Relaxed surfaces of UCoGa5 (P4/mmm)

Miller indices refer to the conventional cell with roughly a = 4.2 Å, c = 6.7 Å. A slab's termination, or an adsorbate's site, needn't be the most stable one. Unless it was free, the lattice is the bulk crystal's, which may come from another functional.

A (112) slab with H added as an adsorbate (4 Co, 20 Ga, 1 H and 4 U atoms), relaxed in RPBE with the first 14 atoms held:
29
Lattice="6.0694 0 0 0 9.1136 0 0 0 22.7352" pbc="T T F"
Ga 1.37 2.474 6.334
Ga 4.699 2.474 6.334
Ga 3.035 5.26 6.712
Ga 1.613 7.857 6.764
Ga 4.456 7.857 6.764
U 0 5.251 6.885
Co 3.035 0.833 7.048
Ga 1.408 0.4 8.822
Ga 4.661 0.4 8.822
U 3.035 2.937 8.804
Co 0 7.428 8.839
Ga 0 3.073 9.008
Ga 1.628 5.606 9.287
Ga 4.442 5.606 9.287
Ga 4.628 7.603 10.947
Ga 1.396 7.572 10.967
Ga 3.039 1.004 11.224
U 0.01 1.141 11.401
Ga 1.636 3.642 11.369
Ga 4.452 3.659 11.393
Co 3.035 5.752 11.44
Co 0.019 3.286 13.162
Ga 1.48 5.266 13.43
Ga 4.784 5.403 13.362
U 2.985 7.945 13.403
Ga 5.979 8.043 13.483
Ga 4.418 1.641 13.882
Ga 1.667 1.676 13.897
H 2.034 6.306 14.679

A (112) slab with H added as an adsorbate (4 Co, 20 Ga, 1 H and 4 U atoms, net moment 0.1 μB), relaxed in RPBE with the first 14 atoms held:
29
Lattice="6.0694 0 0 0 9.1136 0 0 0 22.7352" pbc="T T F"
Ga 1.37 2.474 6.334
Ga 4.699 2.474 6.334
Ga 3.035 5.26 6.712
Ga 1.613 7.857 6.764
Ga 4.456 7.857 6.764
U 0 5.251 6.885
Co 3.035 0.833 7.048
Ga 1.408 0.4 8.822
Ga 4.661 0.4 8.822
U 3.035 2.937 8.804
Co 0 7.428 8.839
Ga 0 3.073 9.008
Ga 1.628 5.606 9.287
Ga 4.442 5.606 9.287
Ga 1.435 7.594 10.934
Ga 4.687 7.566 10.965
Ga 3.029 1.011 11.228
Ga 4.465 3.665 11.347
U 6.062 1.134 11.421
Ga 1.621 3.675 11.422
Co 3.038 5.759 11.418
Co 6.035 3.289 13.192
Ga 1.299 5.413 13.41
U 3.06 7.938 13.363
Ga 4.446 5.131 13.525
Ga 0.063 8.076 13.558
Ga 4.393 1.637 13.901
Ga 1.659 1.661 13.897
H 4.82 6.926 14.282

A (112) slab with N added as an adsorbate (4 Co, 20 Ga, 1 N and 4 U atoms, net moment 0.8 μB), relaxed in RPBE with the first 14 atoms held:
29
Lattice="6.0694 0 0 0 9.1136 0 0 0 22.7352" pbc="T T F"
Ga 1.37 2.474 6.334
Ga 4.699 2.474 6.334
Ga 3.035 5.26 6.712
Ga 1.613 7.857 6.764
Ga 4.456 7.857 6.764
U 0 5.251 6.885
Co 3.035 0.833 7.048
Ga 1.408 0.4 8.822
Ga 4.661 0.4 8.822
U 3.035 2.937 8.804
Co 0 7.428 8.839
Ga 0 3.073 9.008
Ga 1.628 5.606 9.287
Ga 4.442 5.606 9.287
Ga 1.443 7.576 10.972
Ga 4.626 7.576 10.972
Ga 3.034 1.006 11.195
U 0 1.112 11.399
Ga 1.604 3.666 11.401
Ga 4.465 3.667 11.402
Co 3.035 5.701 11.364
Co 0 3.348 13.224
Ga 1.416 5.41 13.423
Ga 4.657 5.409 13.427
Ga 0.001 7.943 13.435
U 3.036 8.127 13.479
Ga 1.516 1.717 13.971
Ga 4.553 1.721 13.973
N 3.035 0.717 14.695

A (112) slab with N added as an adsorbate (4 Co, 20 Ga, 1 N and 4 U atoms, net moment 0.4 μB), relaxed in RPBE with the first 14 atoms held:
29
Lattice="6.0694 0 0 0 9.1136 0 0 0 22.7352" pbc="T T F"
Ga 1.37 2.474 6.334
Ga 4.699 2.474 6.334
Ga 3.035 5.26 6.712
Ga 1.613 7.857 6.764
Ga 4.456 7.857 6.764
U 0 5.251 6.885
Co 3.035 0.833 7.048
Ga 1.408 0.4 8.822
Ga 4.661 0.4 8.822
U 3.035 2.937 8.804
Co 0 7.428 8.839
Ga 0 3.073 9.008
Ga 1.628 5.606 9.287
Ga 4.442 5.606 9.287
Ga 4.633 7.577 10.85
Ga 1.388 7.559 11.028
Ga 2.918 1.03 11.139
Ga 1.582 3.669 11.355
Ga 4.447 3.671 11.431
Co 3.054 5.746 11.377
U 5.949 1.07 11.625
Co 0.066 3.403 13.207
Ga 4.827 5.517 13.333
U 3.244 8.12 13.319
N 4.951 0.178 13.471
Ga 1.655 5.285 13.506
Ga 0.326 7.842 13.794
Ga 1.766 1.838 13.915
Ga 4.393 2.119 14.194

A (112) slab (4 Co, 20 Ga and 4 U atoms), relaxed in RPBE with the first 14 atoms held:
28
Lattice="6.0694 0 0 0 9.1136 0 0 0 22.7352" pbc="T T F"
Ga 1.37 2.474 6.334
Ga 4.699 2.474 6.334
Ga 3.035 5.26 6.712
Ga 1.613 7.857 6.764
Ga 4.456 7.857 6.764
U 0 5.251 6.885
Co 3.035 0.833 7.048
Ga 1.408 0.4 8.822
Ga 4.661 0.4 8.822
U 3.035 2.937 8.804
Co 0 7.428 8.839
Ga 0 3.073 9.008
Ga 1.628 5.606 9.287
Ga 4.442 5.606 9.287
Ga 1.407 7.586 10.944
Ga 4.663 7.584 10.947
Ga 3.033 1.001 11.222
U 6.068 1.138 11.426
Ga 1.629 3.671 11.411
Ga 4.445 3.68 11.406
Co 3.035 5.762 11.394
Co 6.068 3.241 13.181
U 3.035 7.933 13.349
Ga 1.415 5.331 13.469
Ga 4.642 5.321 13.486
Ga 0.003 7.925 13.517
Ga 1.661 1.596 13.898
Ga 4.403 1.6 13.903
